Relaxed structures from a DFT study of the reaction O-H* + ZrCp(NMe2)3 → O-Zr(C5H5)(NMe2)2* + HNMe2 (first ligand exchange) on amorphous HfO2 with 6.7 OH per nm²

They can include metastable forms and reference structures, such as a clean host or a free molecule. Learned potentials proposed many of the starting structures, and made any amorphous part.

A slab (C11H37Hf28N3O63Zr), relaxed in r2SCAN+rVV10 with the first 49 atoms held:
143
Lattice="11.0452 0 0 -0.3012 10.8186 0 0 0 32.5" pbc="T T F"
H 3.936 6.808 6
O 4.147 7.473 6.655
H 0.503 1.544 7.021
H 2.618 3.776 7.005
O 1.034 0.885 7.479
O 1.971 3.436 7.627
H 6.892 8.544 7.691
O 1.544 9.102 7.869
O 9.528 8.735 8.066
Hf 3.057 7.979 8.209
H 4.377 10.627 8.22
O 2.018 6.307 8.3
O 4.565 9.685 8.312
O 6.901 8.257 8.61
Hf -0.088 9.996 8.559
O 10.165 4.413 8.75
Hf 2.333 1.742 8.914
O 4.261 1.958 8.916
Hf 1.026 4.792 8.981
H 6.879 6.044 8.958
O 9.872 0.572 9.287
O 6.962 5.309 9.578
O 7.571 2.533 9.751
Hf 8.725 8.243 9.782
O 1.72 0.124 9.932
Hf 5.617 9.168 10.042
O 1.548 3.061 10.13
Hf 8.717 4.309 10.109
O 3.958 7.954 10.117
Hf 5.618 2.347 10.356
O 9.403 6.454 10.389
O 10.53 9.066 10.431
O 5.564 0.263 10.567
Hf 8.797 1.012 10.78
O 7.66 9.826 10.836
O 0.983 5.385 10.872
O 5.046 4.194 10.951
O 6.887 7.56 10.973
O 9.74 2.813 11.216
Hf 6.206 5.764 11.69
O 1.466 8.172 11.661
Hf 0.733 10.249 11.7
Hf -0.152 6.857 11.828
Hf 0.517 3.438 11.92
O 7.726 4.499 11.956
O 4.279 2.079 12.061
O 6.846 1.814 12.203
Hf 3.387 7.977 12.179
O 5.192 9.052 12.168
O 9.975 0.171 12.256
O 4.18 6.126 12.347
O 1 1.49 12.355
Hf 5.143 0.298 12.644
O 10.288 5.045 12.594
O 2.791 10.189 12.552
Hf 7.387 8.696 12.745
Hf 4.031 3.961 12.818
O 9.412 8.104 12.816
O 2.063 3.991 13.14
O 6.771 6.885 13.455
O 6.71 10.465 13.479
Hf 7.489 3.144 13.582
O 5.81 4.311 13.588
O 0.459 9.915 13.737
O 0.409 6.872 13.919
Hf 10.79 1.063 13.991
O -0.063 3.16 14.213
O 8.867 1.742 14.26
O 3.02 8.121 14.255
O 4.472 0.093 14.539
Hf 10.257 5.16 14.577
O 8.302 4.727 14.815
H 5.749 5.002 14.84
Hf 10.175 8.615 14.763
Hf 2.278 10.109 14.765
O 3.862 2.815 14.886
O 7.909 8.75 14.883
Hf 7.886 0.167 15.133
O 1.551 1.228 15.092
O 6.572 1.914 15.052
Hf 1.875 3.322 15.107
O 3.223 5.224 15.066
Hf 7.482 6.67 15.35
Hf 1.937 6.813 15.38
O 9.603 10.526 15.39
O 9.506 6.848 15.631
O 0.762 5.049 15.827
O 5.839 5.449 15.768
O 0.997 8.631 15.873
Hf 4.893 1.491 16.039
O 6.523 0.027 16.734
O 3.12 10.799 16.713
Hf 4.229 4.734 16.813
H 5.966 9.977 17.069
O 2.396 3.59 17.191
O 2.917 6.486 17.244
O 6.901 7.343 17.208
H 7.876 3.498 17.32
H 2.781 0.14 17.413
O 4.979 2.954 17.39
H 1.683 4.188 17.456
H 7.475 7.922 17.716
H 3.144 7.114 17.934
H 7.83 5.127 18.015
H 5.847 6.381 18.015
C 7.958 4.07 18.252
O 5.27 5.649 18.389
H 6.115 3.404 18.616
H 8.957 3.926 18.663
H 4.849 8.637 18.918
H 7.66 1.645 19.029
N 6.93 3.628 19.221
H 3.77 2.995 19.633
H 7.165 8.944 19.644
C 7.314 2.334 19.808
H 2.643 5.413 19.787
H 3.783 7.639 19.927
C 4.686 8.254 19.942
H 6.449 1.884 20.292
N 5.825 7.503 20.422
H 8.105 2.463 20.546
C 3.852 3.675 20.469
H 9.085 4.438 20.543
C 3.26 4.956 20.548
Zr 5.823 5.407 20.455
C 6.956 8.389 20.577
H 4.476 9.127 20.579
H 7.853 7.833 20.846
H 6.774 9.156 21.348
C 8.908 4.919 21.5
N 7.557 5.412 21.604
H 9.638 5.737 21.598
C 4.588 3.467 21.659
C 3.651 5.55 21.769
H 5.158 2.587 21.916
H 3.371 6.531 22.122
H 9.143 4.193 22.295
C 4.467 4.62 22.461
C 7.395 6.089 22.881
H 6.416 6.567 22.961
H 8.146 6.885 23.005
H 4.916 4.765 23.431
H 7.513 5.395 23.728

A slab (C11H37Hf28N3O63Zr), relaxed in r2SCAN+rVV10 with the first 49 atoms held:
143
Lattice="11.0452 0 0 -0.3012 10.8186 0 0 0 32.5" pbc="T T F"
H 3.936 6.808 6
O 4.147 7.473 6.655
H 0.503 1.544 7.021
H 2.618 3.776 7.005
O 1.034 0.885 7.479
O 1.971 3.436 7.627
H 6.892 8.544 7.691
O 1.544 9.102 7.869
O 9.528 8.735 8.066
Hf 3.057 7.979 8.209
H 4.377 10.627 8.22
O 2.018 6.307 8.3
O 4.565 9.685 8.312
O 6.901 8.257 8.61
Hf -0.088 9.996 8.559
O 10.165 4.413 8.75
Hf 2.333 1.742 8.914
O 4.261 1.958 8.916
Hf 1.026 4.792 8.981
H 6.879 6.044 8.958
O 9.872 0.572 9.287
O 6.962 5.309 9.578
O 7.571 2.533 9.751
Hf 8.725 8.243 9.782
O 1.72 0.124 9.932
Hf 5.617 9.168 10.042
O 1.548 3.061 10.13
Hf 8.717 4.309 10.109
O 3.958 7.954 10.117
Hf 5.618 2.347 10.356
O 9.403 6.454 10.389
O 10.53 9.066 10.431
O 5.564 0.263 10.567
Hf 8.797 1.012 10.78
O 7.66 9.826 10.836
O 0.983 5.385 10.872
O 5.046 4.194 10.951
O 6.887 7.56 10.973
O 9.74 2.813 11.216
Hf 6.206 5.764 11.69
O 1.466 8.172 11.661
Hf 0.733 10.249 11.7
Hf -0.152 6.857 11.828
Hf 0.517 3.438 11.92
O 7.726 4.499 11.956
O 4.279 2.079 12.061
O 6.846 1.814 12.203
Hf 3.387 7.977 12.179
O 5.192 9.052 12.168
O 9.971 0.174 12.254
O 4.187 6.13 12.339
O 1 1.486 12.353
Hf 5.157 0.3 12.636
O 10.282 5.042 12.588
O 2.793 10.194 12.565
Hf 4.039 3.973 12.823
O 9.406 8.11 12.818
Hf 7.382 8.678 12.754
O 2.068 3.983 13.123
O 6.781 6.868 13.454
O 6.72 10.459 13.48
Hf 7.488 3.156 13.574
O 5.813 4.313 13.612
O 0.453 9.916 13.728
O 0.401 6.866 13.915
Hf 10.778 1.064 13.984
O -0.064 3.158 14.183
O 8.856 1.748 14.283
O 3.023 8.123 14.263
O 4.505 0.033 14.556
Hf 10.283 5.164 14.572
O 3.85 2.76 14.816
O 8.316 4.731 14.821
Hf 10.18 8.605 14.757
Hf 2.262 10.073 14.751
H 5.71 5.062 14.882
O 7.89 8.724 14.912
O 6.54 1.903 15.017
O 3.259 5.218 14.987
Hf 7.885 0.162 15.138
O 1.522 1.233 15.096
Hf 1.874 3.308 15.069
Hf 7.525 6.642 15.368
Hf 1.959 6.807 15.443
O 9.593 10.516 15.377
O 9.549 6.841 15.637
O 0.794 5 15.817
O 5.806 5.531 15.79
Hf 4.849 1.474 15.943
O 0.993 8.654 15.853
O 3.351 0.062 16.7
O 6.526 0.095 16.749
Hf 4.116 4.985 16.827
O 2.548 3.508 17.134
O 2.876 6.501 17.202
H 6.032 10.075 17.181
H 2.645 0.343 17.291
O 5.12 3.048 17.371
O 7.211 7.087 17.352
H 6.026 3.222 17.648
H 1.8 3.939 17.569
H 7.958 7.432 17.848
H 4.129 9.341 18.005
H 6.063 6.21 18.112
O 5.229 5.767 18.445
H 5.539 8.315 18.382
H 3.458 7.256 18.664
C 4.672 8.828 18.805
H 7.924 4.481 18.916
H 2.125 9.115 19.198
H 3.932 3.294 19.425
N 3.792 7.837 19.457
H 5.016 9.575 19.521
H 2.066 5.234 19.594
H 6.598 3.643 19.745
C 7.457 4.299 19.9
H 8.851 6.489 19.944
C 2.573 8.482 19.972
H 1.849 7.716 20.244
C 3.718 3.903 20.293
C 2.737 4.919 20.382
H 8.191 3.746 20.508
N 7.063 5.536 20.54
Zr 5.059 6.116 20.57
C 8.233 6.328 20.844
H 2.787 9.089 20.85
H 7.948 7.303 21.238
H 4.724 9.472 21.391
C 4.405 3.856 21.526
H 8.887 5.831 21.58
C 2.796 5.473 21.682
H 5.218 3.192 21.778
N 5.468 7.596 21.986
H 2.186 6.278 22.064
C 5.191 8.988 22.242
C 3.823 4.819 22.389
H 6.114 9.542 22.474
H 6.354 5.98 23.032
H 4.521 9.117 23.108
C 6.086 7.029 23.176
H 4.118 5.022 23.406
H 7.015 7.561 23.431
H 5.421 7.1 24.052

A slab (C11H37Hf28N3O63Zr), relaxed in r2SCAN+rVV10 with the first 49 atoms held:
143
Lattice="11.0452 0 0 -0.3012 10.8186 0 0 0 32.5" pbc="T T F"
H 3.936 6.808 6
O 4.147 7.473 6.655
H 0.503 1.544 7.021
H 2.618 3.776 7.005
O 1.034 0.885 7.479
O 1.971 3.436 7.627
H 6.892 8.544 7.691
O 1.544 9.102 7.869
O 9.528 8.735 8.066
Hf 3.057 7.979 8.209
H 4.377 10.627 8.22
O 2.018 6.307 8.3
O 4.565 9.685 8.312
O 6.901 8.257 8.61
Hf -0.088 9.996 8.559
O 10.165 4.413 8.75
Hf 2.333 1.742 8.914
O 4.261 1.958 8.916
Hf 1.026 4.792 8.981
H 6.879 6.044 8.958
O 9.872 0.572 9.287
O 6.962 5.309 9.578
O 7.571 2.533 9.751
Hf 8.725 8.243 9.782
O 1.72 0.124 9.932
Hf 5.617 9.168 10.042
O 1.548 3.061 10.13
Hf 8.717 4.309 10.109
O 3.958 7.954 10.117
Hf 5.618 2.347 10.356
O 9.403 6.454 10.389
O 10.53 9.066 10.431
O 5.564 0.263 10.567
Hf 8.797 1.012 10.78
O 7.66 9.826 10.836
O 0.983 5.385 10.872
O 5.046 4.194 10.951
O 6.887 7.56 10.973
O 9.74 2.813 11.216
Hf 6.206 5.764 11.69
O 1.466 8.172 11.661
Hf 0.733 10.249 11.7
Hf -0.152 6.857 11.828
Hf 0.517 3.438 11.92
O 7.726 4.499 11.956
O 4.279 2.079 12.061
O 6.846 1.814 12.203
Hf 3.387 7.977 12.179
O 5.192 9.052 12.168
O 9.964 0.163 12.263
O 0.99 1.484 12.347
O 4.181 6.12 12.343
O 2.793 10.18 12.547
Hf 5.145 0.299 12.645
O 10.297 5.045 12.6
Hf 7.398 8.714 12.733
Hf 4.035 3.976 12.806
O 9.417 8.094 12.8
O 2.076 3.938 13.139
O 6.76 6.895 13.466
O 6.7 10.467 13.478
Hf 7.492 3.135 13.595
O 5.806 4.294 13.591
O 0.46 9.908 13.737
O 0.395 6.876 13.934
Hf 10.796 1.063 13.992
O -0.066 3.165 14.223
O 8.876 1.74 14.255
O 3.029 8.114 14.254
O 4.448 0.131 14.531
Hf 10.234 5.167 14.584
O 8.287 4.726 14.789
Hf 10.175 8.607 14.763
O 7.951 8.777 14.832
Hf 2.276 10.105 14.764
H 5.794 4.919 14.869
O 3.211 5.204 15.034
Hf 7.91 0.155 15.128
O 1.57 1.23 15.076
O 6.586 1.9 15.077
O 3.893 2.853 15.058
Hf 1.87 3.324 15.117
Hf 7.419 6.722 15.344
Hf 1.948 6.801 15.382
O 9.629 10.53 15.4
O 9.448 6.853 15.65
O 0.747 5.059 15.838
O 5.871 5.36 15.802
O 1.001 8.615 15.879
Hf 4.935 1.421 16.099
O 3.126 10.738 16.714
O 6.257 10.763 16.708
Hf 4.238 4.591 16.778
H 5.478 7.64 16.752
O 6.433 7.703 16.883
H 6.147 9.842 17.002
O 2.351 3.583 17.204
H 8.487 4.041 17.18
O 3.039 6.471 17.185
H 2.805 0.033 17.437
O 5.009 2.858 17.472
H 1.662 4.213 17.455
H 7.863 5.497 17.987
H 3.034 6.912 18.036
H 8.005 1.843 18.151
C 8.266 4.495 18.152
H 5.619 6.267 18.191
H 6.482 3.534 18.296
O 5.207 5.436 18.481
H 9.194 4.592 18.72
N 7.299 3.688 18.912
C 7.839 2.335 19.117
H 7.075 7.613 19.136
H 2.826 3.895 19.637
H 7.132 1.745 19.696
H 8.787 2.379 19.651
H 4.404 3.164 19.854
C 6.956 7.272 20.156
C 3.579 3.659 20.401
Zr 5.98 4.933 20.57
H 8.888 6.243 20.582
H 4.902 7.955 20.658
C 7.905 6.542 20.917
H 2.179 5.83 20.984
C 5.813 7.459 20.959
H 3.163 2.893 21.072
N 4.029 4.836 21.112
H 8.612 3.686 21.457
C 2.946 5.553 21.725
N 6.564 3.383 21.855
H 8.217 2.062 22.039
C 7.959 3.129 22.135
C 7.353 6.301 22.195
H 3.304 6.466 22.198
C 6.055 6.852 22.217
H 2.441 4.947 22.493
H 4.694 2.92 22.692
H 5.885 1.608 22.787
C 5.75 2.7 22.837
H 7.826 5.765 23.002
H 5.371 6.81 23.051
H 8.226 3.426 23.164
H 6.016 3.002 23.864

A slab (C11H37Hf28N3O63Zr), relaxed in r2SCAN+rVV10 with the first 49 atoms held:
143
Lattice="11.0452 0 0 -0.3012 10.8186 0 0 0 32.5" pbc="T T F"
H 3.936 6.808 6
O 4.146 7.474 6.655
H 0.503 1.544 7.021
H 2.618 3.776 7.006
O 1.034 0.885 7.479
O 1.971 3.436 7.627
H 6.892 8.544 7.691
O 1.544 9.102 7.87
O 9.528 8.735 8.066
Hf 3.057 7.979 8.209
H 4.377 10.627 8.22
O 2.018 6.307 8.3
O 4.565 9.685 8.312
O 6.901 8.256 8.61
Hf -0.088 9.996 8.558
O 10.165 4.413 8.75
Hf 2.333 1.742 8.914
O 4.261 1.958 8.916
Hf 1.026 4.792 8.981
H 6.879 6.044 8.958
O 9.872 0.572 9.287
O 6.962 5.309 9.578
O 7.57 2.533 9.751
Hf 8.725 8.243 9.782
O 1.72 0.124 9.932
Hf 5.617 9.168 10.042
O 1.548 3.061 10.13
Hf 8.717 4.309 10.109
O 3.958 7.954 10.117
Hf 5.618 2.347 10.356
O 9.403 6.454 10.39
O 10.53 9.066 10.431
O 5.564 0.263 10.567
Hf 8.797 1.012 10.78
O 7.66 9.826 10.836
O 0.983 5.385 10.872
O 5.046 4.194 10.951
O 6.887 7.56 10.973
O 9.74 2.813 11.216
Hf 6.206 5.764 11.69
O 1.466 8.172 11.661
Hf 0.732 10.249 11.7
Hf -0.152 6.857 11.828
Hf 0.517 3.438 11.92
O 7.726 4.499 11.956
O 4.279 2.08 12.061
O 6.846 1.814 12.203
Hf 3.387 7.977 12.179
O 5.192 9.052 12.168
O 9.964 0.165 12.26
O 0.986 1.483 12.345
O 4.176 6.115 12.336
O 2.794 10.178 12.546
Hf 5.152 0.299 12.636
O 10.297 5.04 12.597
Hf 7.389 8.703 12.738
Hf 4.032 3.992 12.786
O 9.412 8.093 12.791
O 2.083 3.907 13.158
O 6.743 6.89 13.464
O 6.695 10.463 13.476
Hf 7.49 3.13 13.598
O 5.79 4.264 13.599
O 0.453 9.909 13.732
O 0.394 6.873 13.927
Hf 10.792 1.066 13.993
O 8.865 1.729 14.25
O -0.069 3.16 14.231
O 3.012 8.113 14.247
O 4.435 0.132 14.528
Hf 10.23 5.161 14.582
O 8.291 4.701 14.807
Hf 10.161 8.602 14.753
O 7.948 8.774 14.827
Hf 2.253 10.087 14.762
H 5.817 4.866 14.912
O 3.209 5.218 15.038
Hf 7.91 0.135 15.131
O 1.564 1.232 15.083
O 6.565 1.876 15.072
O 3.898 2.855 15.181
Hf 1.868 3.332 15.151
Hf 7.414 6.706 15.364
Hf 1.931 6.805 15.389
O 9.63 10.526 15.4
O 9.456 6.849 15.624
O 0.744 5.047 15.836
O 5.9 5.309 15.833
O 0.992 8.627 15.871
Hf 4.92 1.364 16.062
O 3.105 10.721 16.712
O 6.213 10.684 16.667
Hf 4.216 4.69 16.815
H 9.302 3.004 16.856
O 6.561 7.701 16.893
H 6.097 9.743 16.91
H 8.249 1.612 17.226
O 2.379 3.575 17.238
O 2.933 6.447 17.208
H 2.777 0.01 17.431
O 5.068 2.842 17.543
H 5.973 7.179 17.465
C 8.634 2.569 17.613
H 1.706 4.169 17.594
H 7.758 3.236 17.674
H 3.167 6.951 17.991
H 0.159 2.018 18.083
H 9.175 5.174 18.056
H 8.296 6.708 18.221
H 10.221 0.572 18.323
H 5.543 2.795 18.434
O 5.011 5.584 18.442
C 10.466 1.554 18.755
H 5.863 5.273 18.786
C 8.797 5.905 18.775
N 9.288 2.378 18.889
H 6.86 0.562 19.342
H 5.099 0.692 19.328
H 9.669 6.356 19.274
H 10.941 1.398 19.723
N 7.889 5.288 19.734
C 6.008 0.983 19.88
N 6.122 2.431 19.981
H 6.757 7.042 20.056
H 4.048 2.781 20.213
Zr 8.063 3.282 20.241
C 7.338 6.3 20.619
C 5 2.985 20.726
H 5.085 4.072 20.804
H 5.947 0.502 20.868
H 8.13 6.84 21.161
H 6.665 5.855 21.356
H -0.034 3.065 21.452
H 9.553 0.812 21.645
H 4.929 2.561 21.74
C 10.011 2.986 21.849
C 9.244 1.799 21.955
C 9.233 4.057 22.342
H 9.532 5.094 22.386
C 7.99 2.138 22.505
H 7.177 1.457 22.703
C 7.978 3.535 22.738
H 7.154 4.101 23.148

A slab (C9H30Hf28N2O63Zr), relaxed in r2SCAN+rVV10 with the first 49 atoms held:
133
Lattice="11.0452 0 0 -0.3012 10.8186 0 0 0 32.5" pbc="T T F"
H 3.936 6.808 6
O 4.147 7.473 6.655
H 0.503 1.544 7.021
H 2.618 3.776 7.005
O 1.034 0.885 7.479
O 1.971 3.436 7.627
H 6.892 8.544 7.691
O 1.544 9.102 7.869
O 9.528 8.735 8.066
Hf 3.057 7.979 8.209
H 4.377 10.627 8.22
O 2.018 6.307 8.3
O 4.565 9.685 8.312
O 6.901 8.257 8.61
Hf -0.088 9.996 8.559
O 10.165 4.413 8.75
Hf 2.333 1.742 8.914
O 4.261 1.958 8.916
Hf 1.026 4.792 8.981
H 6.879 6.044 8.958
O 9.872 0.572 9.287
O 6.962 5.309 9.578
O 7.571 2.533 9.751
Hf 8.725 8.243 9.782
O 1.72 0.124 9.932
Hf 5.617 9.168 10.042
O 1.548 3.061 10.13
Hf 8.717 4.309 10.109
O 3.958 7.954 10.117
Hf 5.618 2.347 10.356
O 9.403 6.454 10.389
O 10.53 9.066 10.431
O 5.564 0.263 10.567
Hf 8.797 1.012 10.78
O 7.66 9.826 10.836
O 0.983 5.385 10.872
O 5.046 4.194 10.951
O 6.887 7.56 10.973
O 9.74 2.813 11.216
Hf 6.206 5.764 11.69
O 1.466 8.172 11.661
Hf 0.733 10.249 11.7
Hf -0.152 6.857 11.828
Hf 0.517 3.438 11.92
O 7.726 4.499 11.956
O 4.279 2.079 12.061
O 6.846 1.814 12.203
Hf 3.387 7.977 12.179
O 5.192 9.052 12.168
O 9.971 0.17 12.256
O 0.992 1.482 12.339
O 4.174 6.117 12.33
Hf 5.173 0.303 12.632
O 10.283 5.036 12.579
O 2.796 10.179 12.557
Hf 4.024 4 12.762
O 9.402 8.113 12.788
Hf 7.373 8.652 12.773
O 2.085 3.888 13.155
O 6.769 6.85 13.501
O 6.704 10.443 13.489
Hf 7.481 3.145 13.607
O 5.766 4.246 13.604
O 0.454 9.914 13.724
O 0.409 6.865 13.882
Hf 10.788 1.068 13.979
O 8.859 1.736 14.248
O -0.073 3.154 14.21
O 3.035 8.117 14.254
O 4.445 0.141 14.529
Hf 10.204 5.149 14.559
Hf 10.154 8.615 14.728
Hf 2.253 10.095 14.746
O 8.269 4.698 14.816
H 5.776 4.904 14.894
O 7.928 8.755 14.903
O 3.187 5.205 15.013
Hf 7.909 0.148 15.131
O 1.567 1.227 15.07
O 6.563 1.878 15.084
Hf 1.848 3.331 15.147
O 3.884 2.856 15.266
Hf 1.904 6.803 15.343
O 9.623 10.531 15.386
Hf 7.427 6.701 15.524
O 9.488 6.852 15.524
O 0.728 5.05 15.807
O 5.843 5.326 15.825
O 0.978 8.618 15.847
Hf 4.926 1.347 16.072
H 5.198 7.824 16.5
O 3.112 10.689 16.704
O 6.236 10.715 16.694
Hf 4.164 4.674 16.789
O 6.109 7.815 16.825
H 6.1 9.767 16.905
O 2.946 6.502 17.139
O 2.337 3.587 17.236
H 9.575 4.889 17.389
H 2.492 10.801 17.431
O 5.048 2.82 17.58
H 1.654 4.149 17.62
H 7.964 4.162 17.577
N 7.991 6.258 17.73
C 8.621 4.956 17.937
H 9.892 7.221 17.868
H 3.048 6.933 17.99
H 8.503 8.302 18.014
C 8.874 7.301 18.27
H 4.112 9.2 18.348
H 5.568 2.926 18.38
O 4.91 5.467 18.473
H 8.839 4.782 18.997
Zr 6.192 6.763 19.018
H 6.573 10.017 19.014
C 4.663 8.893 19.227
H 8.963 7.238 19.368
C 5.968 9.317 19.569
H 5.711 3.867 20.02
C 4.217 8.006 20.234
H 7.425 3.408 20.257
H 3.263 7.499 20.27
N 6.952 5.48 20.496
C 6.613 4.076 20.596
C 6.324 8.692 20.783
C 5.245 7.874 21.191
H 7.25 8.839 21.319
H 8.836 5.241 21.44
C 7.899 5.816 21.534
H 8.17 6.871 21.508
H 6.401 3.799 21.64
H 5.219 7.247 22.068
H 7.497 5.597 22.537

A slab (C9H30Hf28N2O63Zr), relaxed in r2SCAN+rVV10 with the first 49 atoms held:
133
Lattice="11.0452 0 0 -0.3012 10.8186 0 0 0 32.5" pbc="T T F"
H 3.936 6.808 6
O 4.147 7.473 6.655
H 0.503 1.544 7.021
H 2.618 3.776 7.005
O 1.034 0.885 7.479
O 1.971 3.436 7.627
H 6.892 8.544 7.691
O 1.544 9.102 7.869
O 9.528 8.735 8.066
Hf 3.057 7.979 8.209
H 4.377 10.627 8.22
O 2.018 6.307 8.3
O 4.565 9.685 8.312
O 6.901 8.257 8.61
Hf -0.088 9.996 8.559
O 10.165 4.413 8.75
Hf 2.333 1.742 8.914
O 4.261 1.958 8.916
Hf 1.026 4.792 8.981
H 6.879 6.044 8.958
O 9.872 0.572 9.287
O 6.962 5.309 9.578
O 7.571 2.533 9.751
Hf 8.725 8.243 9.782
O 1.72 0.124 9.932
Hf 5.617 9.168 10.042
O 1.548 3.061 10.13
Hf 8.717 4.309 10.109
O 3.958 7.954 10.117
Hf 5.618 2.347 10.356
O 9.403 6.454 10.389
O 10.53 9.066 10.431
O 5.564 0.263 10.567
Hf 8.797 1.012 10.78
O 7.66 9.826 10.836
O 0.983 5.385 10.872
O 5.046 4.194 10.951
O 6.887 7.56 10.973
O 9.74 2.813 11.216
Hf 6.206 5.764 11.69
O 1.466 8.172 11.661
Hf 0.733 10.249 11.7
Hf -0.152 6.857 11.828
Hf 0.517 3.438 11.92
O 7.726 4.499 11.956
O 4.279 2.079 12.061
O 6.846 1.814 12.203
Hf 3.387 7.977 12.179
O 5.192 9.052 12.168
O 9.965 0.171 12.259
O 0.991 1.488 12.349
O 4.171 6.121 12.337
O 2.786 10.188 12.549
Hf 5.159 0.301 12.63
O 10.286 5.042 12.601
Hf 7.382 8.698 12.747
Hf 4.028 3.974 12.811
O 9.414 8.098 12.8
O 2.069 3.953 13.165
O 6.736 6.899 13.47
O 6.701 10.466 13.484
Hf 7.48 3.141 13.59
O 5.802 4.293 13.59
O 0.444 9.909 13.729
O 0.402 6.853 13.922
Hf 10.787 1.067 13.986
O -0.057 3.164 14.236
O 3.027 8.132 14.249
O 8.866 1.738 14.262
O 4.457 0.092 14.528
Hf 10.214 5.137 14.583
O 8.285 4.697 14.811
Hf 10.141 8.61 14.755
O 7.938 8.775 14.844
Hf 2.248 10.1 14.758
H 5.786 4.889 14.934
O 6.558 1.883 15.048
O 3.902 2.828 14.989
Hf 7.905 0.145 15.144
O 1.562 1.221 15.086
O 3.209 5.267 15.051
Hf 1.892 3.298 15.167
Hf 1.912 6.84 15.333
Hf 7.416 6.697 15.385
O 9.625 10.531 15.396
O 9.463 6.839 15.594
O 5.865 5.331 15.849
O 0.713 5.075 15.9
O 1 8.648 15.857
Hf 4.899 1.393 16.001
H 9.821 2.78 16.334
O 3.108 10.75 16.701
O 6.215 10.782 16.696
Hf 4.148 4.751 16.844
O 6.715 7.609 17.007
H 6.096 9.88 17.041
O 2.413 3.624 17.139
O 2.681 6.356 17.267
H 2.81 0.03 17.445
C 9.993 3.036 17.37
O 5.07 2.883 17.493
H 6.177 7.093 17.63
H 8.594 4.73 17.665
H 0.458 1.538 18.015
H 2.88 6.972 17.977
H 5.785 3.02 18.122
C 9.343 4.069 18.075
H 9.873 8.166 18.132
Zr 0.841 4.748 18.171
C 10.855 2.365 18.266
O 5.007 5.635 18.431
H 9.162 6.578 18.353
H 1.279 8.487 18.458
N 0.199 6.678 18.747
C 9.91 7.255 18.75
H 3.281 2.947 19.184
C 1.106 7.711 19.221
H 4.513 5.719 19.252
C 9.789 4.032 19.418
C 10.718 2.973 19.537
H 2.063 7.294 19.55
H 9.606 7.55 19.767
N 2.132 4.585 19.85
C 2.997 3.448 20.106
H 0.685 8.217 20.102
H 9.48 4.698 20.209
H 0.192 2.682 20.437
H 3.918 3.747 20.633
H 2.503 2.705 20.759
H 1.001 5.935 21.018
C 1.711 5.119 21.135
H 2.571 5.484 21.719
H 1.228 4.343 21.755

A slab (C9H30Hf28N2O63Zr), relaxed in r2SCAN+rVV10 with the first 49 atoms held:
133
Lattice="11.0452 0 0 -0.3012 10.8186 0 0 0 32.5" pbc="T T F"
H 3.936 6.808 6
O 4.146 7.474 6.655
H 0.503 1.544 7.021
H 2.618 3.776 7.006
O 1.034 0.885 7.479
O 1.971 3.436 7.627
H 6.892 8.544 7.691
O 1.544 9.102 7.87
O 9.528 8.735 8.066
Hf 3.057 7.979 8.209
H 4.377 10.627 8.22
O 2.018 6.307 8.3
O 4.565 9.685 8.312
O 6.901 8.256 8.61
Hf -0.088 9.996 8.558
O 10.165 4.413 8.75
Hf 2.333 1.742 8.914
O 4.261 1.958 8.916
Hf 1.026 4.792 8.981
H 6.879 6.044 8.958
O 9.872 0.572 9.287
O 6.962 5.309 9.578
O 7.57 2.533 9.751
Hf 8.725 8.243 9.782
O 1.72 0.124 9.932
Hf 5.617 9.168 10.042
O 1.548 3.061 10.13
Hf 8.717 4.309 10.109
O 3.958 7.954 10.117
Hf 5.618 2.347 10.356
O 9.403 6.454 10.39
O 10.53 9.066 10.431
O 5.564 0.263 10.567
Hf 8.797 1.012 10.78
O 7.66 9.826 10.836
O 0.983 5.385 10.872
O 5.046 4.194 10.951
O 6.887 7.56 10.973
O 9.74 2.813 11.216
Hf 6.206 5.764 11.69
O 1.466 8.172 11.661
Hf 0.732 10.249 11.7
Hf -0.152 6.857 11.828
Hf 0.517 3.438 11.92
O 7.726 4.499 11.956
O 4.279 2.08 12.061
O 6.846 1.814 12.203
Hf 3.387 7.977 12.179
O 5.192 9.052 12.168
O 9.96 0.16 12.262
O 0.983 1.477 12.341
O 4.175 6.114 12.332
O 2.798 10.179 12.55
Hf 5.147 0.3 12.642
O 10.297 5.041 12.598
Hf 7.387 8.699 12.742
Hf 4.033 3.994 12.791
O 9.414 8.092 12.8
O 2.085 3.885 13.147
O 6.744 6.89 13.466
O 6.695 10.46 13.485
Hf 7.488 3.13 13.595
O 5.792 4.269 13.614
O 0.46 9.904 13.733
O 0.406 6.868 13.917
Hf 10.787 1.058 13.987
O -0.074 3.153 14.217
O 3.03 8.115 14.244
O 8.865 1.73 14.256
O 4.437 0.164 14.533
Hf 10.237 5.155 14.584
O 8.288 4.712 14.796
Hf 10.173 8.6 14.757
O 7.945 8.762 14.839
Hf 2.271 10.098 14.758
H 5.822 4.911 14.906
O 3.212 5.201 14.988
Hf 7.911 0.138 15.135
O 1.564 1.223 15.073
O 6.58 1.88 15.091
Hf 1.853 3.308 15.134
O 3.896 2.863 15.186
Hf 7.447 6.708 15.369
Hf 1.944 6.8 15.365
O 9.628 10.52 15.393
O 9.482 6.842 15.623
O 0.765 5.044 15.816
O 5.891 5.351 15.839
O 1.01 8.61 15.869
Hf 4.949 1.374 16.12
Hf 4.208 4.595 16.716
O 3.112 10.722 16.712
O 6.243 10.707 16.698
H 7.966 3.395 16.791
O 6.722 7.637 17.003
H 6.143 9.785 16.997
O 2.365 3.556 17.217
O 3.029 6.436 17.164
H 2.776 0.014 17.424
O 5.091 2.86 17.504
H 1.681 4.127 17.588
H 6.157 7.107 17.577
C 8.15 3.391 17.855
H 3.076 6.99 17.945
H 8.295 1.226 18.352
H 8.064 5.565 18.37
O 5.042 5.16 18.572
C 8.32 2.257 18.676
C 8.188 4.538 18.688
H 3.827 0.496 19.316
H 4.608 5.647 19.276
Zr 6.094 3.292 19.366
H 5.646 10.152 19.602
H 3.692 2.208 19.742
C 4.185 1.266 20.018
N 5.629 1.385 19.98
C 8.468 2.7 20.016
C 8.398 4.11 20.02
C 6.257 0.129 20.3
H 7.342 0.208 20.25
H 6.056 6.15 20.616
H 8.6 2.074 20.886
H 8.462 4.746 20.89
H 3.819 0.994 21.02
N 5.486 4.191 21.181
H 5.686 10.609 21.312
C 5.693 5.592 21.484
H 4.775 6.084 21.847
H 5.103 2.415 22.237
H 6.446 5.728 22.28
C 5.225 3.481 22.417
H 4.313 3.853 22.912
H 6.048 3.607 23.142
